Relaxed surfaces of WSiTiO7 (P21)

Miller indices refer to the conventional cell with roughly a = 8.9 Å, b = 8.9 Å, c = 8.3 Å, beta = 90.2°. A slab's termination, or an adsorbate's site, needn't be the most stable one. Unless it was free, the lattice is the bulk crystal's, which may come from another functional.

A (001) slab (56 O, 8 Si, 8 Ti and 8 W atoms), relaxed in r2SCAN:
80
Lattice="8.8636 0 0 0 8.8652 0 0 0 31.792" pbc="T T F"
O 2.361 0.189 7.423
W 2.339 0.123 9.103
O 6.952 0.005 9.412
O 2.538 4.412 9.402
O 8.449 5.023 9.417
O 6.054 5.978 9.392
O 1.592 7.249 9.371
O 4.047 8.2 9.442
O 0.616 0.849 9.469
O 3.102 1.812 9.547
O 7.501 2.616 9.481
O 5.083 3.574 9.45
W 6.773 4.315 9.916
Ti 1.247 5.58 9.931
Ti 5.685 7.681 9.945
Si 7.974 1.137 9.959
Si 3.567 3.294 9.966
O 7.924 1.135 11.582
O 3.604 3.418 11.585
O 6.768 4.382 11.625
O 1.197 5.568 11.722
O 5.753 7.598 11.734
O 2.357 8.747 11.776
Si 1.184 5.578 13.346
Ti 7.925 1.132 13.365
Ti 3.526 3.32 13.363
Si 5.664 7.656 13.355
W 2.416 8.744 13.491
O 3.168 1.609 13.752
O 4.138 7.984 13.771
O 0.709 0.64 13.867
O 7.581 2.826 13.919
O 2.201 4.444 13.898
O 8.547 5.273 13.866
O 1.648 7.038 13.858
O 6.658 8.812 13.903
O 5.152 3.791 14.018
O 6.1 6.224 13.966
W 6.863 4.517 14.296
O 2.499 0.04 15.782
O 6.935 4.473 16.01
W 2.571 0.084 17.496
O 3.333 1.791 17.826
O 4.281 8.224 17.774
O 7.233 0.011 17.894
O 0.887 0.84 17.926
O 7.786 2.606 17.934
O 2.776 4.379 17.889
O 8.725 5.073 17.925
O 1.853 7.259 17.873
O 5.296 3.551 18.022
O 6.265 6.041 18.04
W 7.018 4.311 18.301
Si 8.25 1.145 18.446
Si 3.77 3.224 18.438
Ti 1.509 5.565 18.427
Ti 5.908 7.753 18.429
O 7.077 4.315 20.016
O 8.236 1.135 20.07
O 3.681 3.166 20.058
O 1.51 5.567 20.21
O 5.829 7.85 20.207
O 2.665 8.815 20.167
Ti 3.749 3.248 21.847
Si 1.46 5.57 21.833
Si 5.867 7.726 21.826
Ti 8.187 1.148 21.861
W 2.661 8.747 21.876
O 6.331 6.244 22.245
O 8.818 5.282 22.323
O 1.933 7.049 22.311
O 4.35 8.007 22.342
O 0.985 0.591 22.375
O 3.379 1.546 22.4
O 7.842 2.816 22.421
O 5.386 3.768 22.35
O 2.482 4.438 22.381
O 6.896 8.845 22.39
W 7.095 4.556 22.689
O 7.073 4.621 24.369

A (111) slab (84 O, 12 Si, 12 Ti and 12 W atoms), relaxed in r2SCAN with the first 50 atoms held:
120
Lattice="12.1517 0 0 5.7904 10.8023 0 0 0 29.9364" pbc="T T F"
O 13.59 4.375 11.683
Ti 7.298 6.183 12.179
O 8.795 2.517 12.268
O 7.747 10.038 12.269
O 4.606 0.012 12.436
O 17.075 9.252 12.435
O 10.766 4.492 12.478
O 12.912 6.761 12.518
Ti 2.238 3.079 12.664
O 8.117 4.917 13.148
O 6.688 7.502 13.259
W 9.585 3.752 13.485
O 13.166 2.322 13.723
O 3.566 3.746 13.713
O 12.527 9.12 13.67
Si 12.867 7.557 13.924
W 5.905 9.026 14.02
Ti 11.215 10.345 13.959
O 10.595 2.314 14.22
O 11.962 0.061 14.383
Si 12.008 1.656 14.642
O 14.28 7.389 14.688
O 6.035 1.013 14.821
O 8 2.91 14.931
O 11.708 6.926 14.868
O 4.723 8.263 15
O 9.96 9.599 14.987
O 9.909 4.736 15.082
O 7.377 9.117 15.21
Si 3.913 4.039 15.267
O 3.927 5.629 15.555
O 5.345 3.403 15.659
Ti 10.485 6.196 15.945
Si 8.81 8.97 15.943
W 6.818 2.256 15.987
O 12.347 1.96 16.196
O 2.763 3.362 16.189
O 9.156 7.41 16.206
W 15.289 7.199 16.292
O 7.799 0.848 16.748
O 14.965 9.039 16.66
Ti 1.508 2.656 17.245
O 14.108 6.512 17.335
O 8.795 9.792 17.334
O 4.975 0.965 17.544
O 11.285 5.725 17.501
O 4.606 7.288 17.501
O 7.122 3.234 17.583
Ti 14.39 10.354 17.73
O 2.326 1.39 18.214
O 10.659 3.519 7.347
O 6.386 1.02 7.67
O 15.262 7.524 7.712
O 6.553 9.449 7.931
O 12.544 1.47 8.135
O 6.194 6.146 8.109
Ti 11.286 2.848 8.669
Ti 6.674 7.811 8.713
Si 0.713 0.063 8.803
O 5.81 3.591 8.901
W 6.039 1.76 9.155
O 8.4 7.515 9.246
Si 5.671 5.158 9.302
W 15.414 7.158 9.352
O 2.117 0.043 9.643
O 4.084 5.458 9.554
O 4.636 0.985 9.834
O 9.877 2.299 9.801
O 11.865 4.4 9.815
O 13.708 6.349 9.819
O 5.075 7.913 9.765
O 17.48 10.624 9.907
O 7.414 1.511 10.321
O 14.879 8.596 10.327
O 10.978 6.804 10.427
Si 9.553 7.621 10.418
O 9.841 9.195 10.555
O 6.463 5.494 10.679
Si 8.957 1.656 10.914
W 12.449 5.661 10.927
Ti 16.324 9.695 10.883
W 8.929 10.74 11.223
O 9.407 0.192 11.384
O 2.828 1.785 11.586
O 8.782 7.032 11.709
O 12.929 3.963 18.266
O 12.984 9.451 18.322
O 6.462 5.606 18.356
W 3.793 0.221 18.558
Si 6.961 4.176 18.86
W 12.267 5.482 19.136
Ti 5.272 6.733 19.053
O 10.537 9.518 19.25
O 15.516 10.644 19.193
O 8.441 4.473 19.49
Si 12.032 8.993 19.55
O 12.056 7.347 19.592
O 5.939 3.572 19.943
O 4.034 5.938 20.001
O 8.045 10.231 19.962
O 4.234 1.265 20.093
O 10.989 4.651 20.094
O 6.322 7.898 20.088
O 8.185 2.027 20.236
O 13.696 5.329 20.256
O 10.757 1.959 20.422
W 9.501 3.359 20.548
Si 10.288 0.389 20.623
O 12.579 9.89 20.802
W 6.826 9.422 20.923
Ti 4.878 2.632 21.055
O 17.44 10.432 21.081
Si 2.996 5.367 21.187
Ti 7.454 0.695 21.368
O 3.534 3.795 21.386
O 9.199 0.275 21.826
O 6.171 1.721 22.106
O 9.242 3.716 22.174
O 14.953 6.252 22.418
O 7.48 9.07 22.449

A (11-1) slab (84 O, 12 Si, 12 Ti and 12 W atoms), relaxed in r2SCAN with the first 48 atoms held:
120
Lattice="12.2564 0 0 5.9471 10.8328 0 0 0 29.724" pbc="T T F"
O 7.251 1.732 12.174
Si 5.862 5.311 12.188
O 6.301 9.257 12.235
O 15.821 8.237 12.338
O 9.251 3.671 12.378
O 8.933 10.043 12.407
Si 12.945 2.176 12.513
O 11.575 5.727 12.483
O 6.58 4.152 13.055
O 5.314 6.468 13.174
O 1.906 2.781 13.393
W 8.042 2.975 13.381
O 11.036 8.159 13.412
O 11.842 1.55 13.523
Si 11.459 6.647 13.807
Ti 9.821 9.442 13.841
W 4.539 8.025 13.926
O 9.062 1.544 14.114
O 16.53 9.851 14.274
Ti 10.62 0.802 14.59
O 12.867 6.638 14.599
O 10.585 10.827 14.725
O 6.55 1.976 14.827
O 10.318 6.03 14.781
O 15.564 7.35 14.91
O 8.576 8.708 14.89
O 8.374 3.943 14.987
Ti 2.365 3.126 15.119
O 6.014 8.088 15.117
O 14.649 4.884 15.461
O 3.95 2.375 15.57
W 5.415 1.248 15.886
Ti 9.104 5.316 15.877
Si 7.441 8.098 15.876
O 13.372 2.431 16.188
W 13.877 6.458 16.204
O 11.063 1.175 16.314
O 7.87 6.59 16.281
O 13.568 8.305 16.553
O 12.368 10.656 16.633
Si 12.274 1.791 17.196
O 12.714 5.737 17.243
O 7.354 9.044 17.182
O 9.977 4.717 17.346
O 3.407 0.151 17.386
O 15.346 6.523 17.415
O 5.731 2.206 17.491
Si 13.048 9.489 17.521
O 9.173 2.635 7.34
O 12.523 6.539 7.494
O 4.797 0.221 7.645
O 15.111 7.231 7.67
O 5.426 8.532 7.822
O 10.917 0.414 8.141
Si 5.97 7.098 8.177
O 5.111 5.807 8.429
O 7.503 6.869 8.401
W 13.84 6.521 8.578
Ti 9.821 1.956 8.652
Si 17.329 9.884 8.784
O 4.427 2.739 9.012
O 14.811 4.893 9.058
W 4.534 0.895 9.178
Ti 4.217 4.514 9.449
O 6.461 10.036 9.616
O 10.53 3.427 9.748
O 3.084 0.18 9.842
O 8.405 1.365 9.763
O 16.185 9.297 9.774
O 12.425 5.386 9.872
O 13.745 7.713 10.024
Ti 8.251 6.705 10.152
O 5.944 0.513 10.281
O 9.779 5.877 10.485
O 8.355 8.405 10.578
Si 7.462 0.785 10.888
W 11.222 4.677 10.867
Ti 14.897 8.821 10.904
O 4.671 4.762 11.193
O 6.946 5.976 11.158
W 7.468 9.998 11.21
O 1.191 0.992 11.539
O 13.922 10.2 11.464
O 12.275 3.34 11.667
O 0.747 0.642 18.053
O 11.707 2.929 18.144
O 4.997 4.59 18.201
W 8.127 10.294 18.384
O 11.913 8.865 18.522
O 14.16 10.132 18.545
Si 5.574 3.196 18.747
Ti 3.891 5.84 18.86
W 11.011 4.476 18.954
O 9.115 8.789 19.056
O 10.712 6.315 19.343
O 7.004 3.531 19.453
Ti 10.663 8.083 19.549
O 4.584 2.498 19.821
O 4.911 7.075 19.846
O 6.554 9.471 19.777
O 9.774 3.756 19.896
O 14.958 5.066 19.864
O 2.62 0.451 19.952
O 12.468 4.422 20.088
Ti 14.527 10.544 20.289
O 8.975 1.397 20.603
W 5.318 8.63 20.692
O 16.002 9.609 20.831
Ti 3.4 1.73 20.919
W 7.953 3.007 20.996
Si 13.863 4.545 21.031
O 2.173 2.966 21.281
O 10.878 8.79 21.277
O 12.987 10.334 21.314
Si 11.436 10.227 21.591
O 6.706 2.233 21.874
O 4.516 0.54 22.006
O 8.429 4.253 22.058
O 13.719 5.47 22.239
O 5.93 8.303 22.241

A (010) slab (56 O, 8 Si, 8 Ti and 8 W atoms), relaxed in r2SCAN with the first 44 atoms held:
80
Lattice="8.4633 0 0 0.1493 8.8624 0 0 0 33.6982" pbc="T T F"
O 2.153 5.877 11.803
O 6.586 5.918 11.999
O 6.463 1.461 12.806
O 2.043 1.468 13.03
Ti 2.638 5.544 13.493
O 4.424 5.541 13.477
Si 6.044 5.473 13.455
O 6.484 3.948 13.755
O 2.058 3.902 13.996
O 4.417 2.244 14.547
W 6.135 2.237 14.515
O 8.437 2.222 14.65
O 6.615 6.474 14.593
O 2.079 6.84 14.64
W 1.687 2.209 14.716
O 6.454 0.522 15.278
O 2.02 0.502 15.47
O 4.271 7.794 15.739
Ti 6.055 7.748 15.763
Si 2.65 7.851 15.769
O 6.46 2.986 16.235
O 2.027 2.944 16.431
O 2.15 7.402 17.238
O 6.57 7.394 17.463
O 4.188 3.321 17.91
Ti 5.974 3.319 17.926
Si 2.568 3.389 17.888
O 2.128 4.914 18.187
O 6.555 4.96 18.429
W 2.477 6.626 18.947
O 1.997 2.388 19.026
O 4.195 6.619 18.979
O 6.534 2.022 19.072
O 0.176 6.64 19.082
W 6.926 6.654 19.149
O 2.159 8.341 19.711
O 6.593 8.36 19.903
Si 5.963 1.012 20.202
Ti 2.557 1.114 20.196
O 4.342 1.068 20.172
O 2.153 5.877 20.668
O 6.586 5.918 20.864
O 6.463 1.461 21.671
O 2.043 1.468 21.896
O 7.006 3.098 7.551
O 2.35 7.481 8.581
O 4.287 3.225 8.665
Ti 6.19 3.555 8.859
O 6.412 5.508 9.178
Si 2.916 3.53 9.328
O 2.385 4.989 9.363
O 2.061 2.418 10.044
W 2.719 6.798 10.101
O 8.469 6.822 10.237
O 6.591 2.411 10.315
O 4.478 6.85 10.256
W 6.769 6.773 10.404
O 6.493 8.611 10.695
O 2.259 8.381 11.058
O 4.367 1.337 11.289
Si 5.997 1.271 11.254
Ti 2.6 1.176 11.355
Ti 2.594 5.427 22.322
O 4.375 5.6 22.326
Si 5.993 5.778 22.394
O 1.721 3.911 22.624
O 4.419 2.772 22.868
O 6.547 4.345 22.995
W 6.085 2.506 23.15
O 6.353 7.059 23.273
W 1.396 2.288 23.531
O 1.912 6.681 23.507
O 8.124 2.539 23.757
O 1.2 0.35 24.077
Si 2.396 8.063 24.079
O 5.982 1.323 24.491
O 3.861 8.224 24.548
Ti 5.79 8.232 24.66
O 2.263 2.654 24.948
O 6.269 7.673 26.088

A (110) slab (112 O, 16 Si, 16 Ti and 16 W atoms), relaxed in r2SCAN with the first 58 atoms held:
160
Lattice="12.5362 0 0 -0.2015 16.9254 0 0 0 27.2956" pbc="T T F"
O 4.53 1.835 12.218
O 10.845 1.828 12.2
O 4.429 10.297 12.218
O 10.745 10.291 12.2
Si 3.01 2.387 12.302
Ti 6.25 2.414 12.324
O 3.051 4.009 12.32
O 6.242 4.2 12.314
Si 6.287 5.821 12.347
Si 2.909 10.85 12.302
Ti 6.15 10.877 12.324
O 2.951 12.471 12.32
O 6.141 12.663 12.314
Si 6.186 14.284 12.347
Ti 3.046 5.793 12.37
O 4.768 6.374 12.444
Ti 2.945 14.256 12.37
O 4.667 14.837 12.444
O 11.018 6.367 12.491
O 10.917 14.829 12.491
O 7.148 6.271 13.638
O 7.047 14.734 13.638
O 2.294 1.879 13.658
O 2.194 10.341 13.658
O 7.062 1.844 13.841
O 2.088 6.297 13.822
O 6.961 10.306 13.841
O 1.988 14.759 13.822
Ti 10.912 2.389 13.928
O 10.94 4.174 13.944
Ti 10.811 10.852 13.928
O 10.84 12.637 13.944
Si 10.94 5.795 14.004
Si 10.839 14.258 14.004
O 12.418 1.859 14.742
O 9.577 6.279 14.726
O 12.317 10.322 14.742
O 9.477 14.741 14.726
O 9.466 1.857 14.879
O 12.216 6.291 14.864
O 9.365 10.32 14.879
O 12.115 14.753 14.864
W 1.63 2.198 15.415
O 1.592 3.916 15.442
O 7.817 4.212 15.403
W 7.824 5.93 15.385
W 1.53 10.661 15.415
O 1.492 12.379 15.442
O 7.717 12.675 15.403
W 7.723 14.393 15.385
W 7.755 1.481 15.547
W 1.415 6.645 15.538
O 7.712 8.231 15.491
O 1.451 8.358 15.5
W 7.654 9.943 15.547
W 1.315 15.107 15.538
O 7.611 16.693 15.491
O 1.35 16.821 15.5
O 0.706 6.187 7.535
O 0.605 14.649 7.535
O 2.681 2.206 7.724
O 2.58 10.669 7.724
O 7.947 5.804 7.888
O 7.846 14.266 7.888
O 4.862 4.416 8.126
O 4.761 12.879 8.126
Ti 4.38 2.614 8.311
O 3.14 6.431 8.332
Ti 4.279 11.077 8.311
O 3.039 14.894 8.332
O 6.162 1.85 8.407
O 6.061 10.312 8.407
Si 4.604 5.931 8.462
Si 4.503 14.394 8.462
O 8.052 0.026 8.684
O 7.952 8.489 8.684
O 5.736 6.921 8.825
O 5.635 15.384 8.825
O 1.662 0.245 9.132
W 1.383 5.879 9.07
O 1.561 8.708 9.132
W 1.282 14.342 9.07
O 1.469 4.109 9.184
O 1.368 12.572 9.184
W 7.748 6.791 9.251
W 7.648 15.254 9.251
W 1.685 1.927 9.41
W 7.766 1.932 9.398
W 1.584 10.39 9.41
W 7.665 10.394 9.398
O 7.825 3.638 9.497
O 7.724 12.101 9.497
O 9.661 1.759 9.786
O 12.324 2.079 9.758
O 9.56 10.222 9.786
O 12.224 10.541 9.758
O 3.686 2.47 9.869
O 3.585 10.932 9.869
O 12.379 6.345 10.025
O 9.437 6.588 10.002
O 12.278 14.808 10.025
O 9.337 15.05 10.002
Si 10.94 2.369 10.625
Si 10.839 10.832 10.625
O 10.779 3.994 10.706
O 10.679 12.456 10.706
Ti 10.869 5.788 10.793
O 2.371 6.303 10.817
Ti 10.769 14.251 10.793
O 2.271 14.766 10.817
O 7.148 1.457 11.016
O 7.006 6.305 10.974
O 7.047 9.92 11.016
O 6.905 14.767 10.974
O 1.89 1.83 11.259
O 1.789 10.293 11.259
O 3.306 1.886 16.145
O 6.208 6.241 16.142
O 3.205 10.349 16.145
O 6.107 14.704 16.142
O 6.089 1.767 16.29
O 5.988 10.23 16.29
O 2.921 6.294 16.479
O 2.82 14.757 16.479
O 4.713 3.889 16.863
O 4.613 12.352 16.863
Si 4.661 2.283 17.113
Si 4.56 10.746 17.113
O 0.77 1.923 17.235
O 8.654 2.102 17.205
Ti 4.7 5.673 17.19
O 0.361 6.073 17.202
O 0.669 10.385 17.235
O 8.553 10.565 17.205
Ti 4.599 14.136 17.19
O 0.26 14.535 17.202
O 8.599 6.197 17.255
O 8.498 14.659 17.255
O 11.067 3.812 17.434
O 10.966 12.274 17.434
Si 9.72 2.89 18.068
Si 11.957 5.187 18.092
Si 9.62 11.353 18.068
Si 11.856 13.65 18.092
O 4.56 1.651 18.511
Ti 12.383 2.552 18.53
O 4.459 10.113 18.511
Ti 12.282 11.015 18.53
O 5.219 5.971 18.72
O 5.119 14.434 18.72
Ti 8.994 5.799 18.84
Ti 8.894 14.262 18.84
O 10.699 1.883 18.908
O 10.785 6.023 18.885
O 10.598 10.346 18.908
O 10.684 14.486 18.885
O 8.946 4.023 18.969
O 8.846 12.485 18.969
O 0.28 4.215 19.102
O 0.18 12.677 19.102
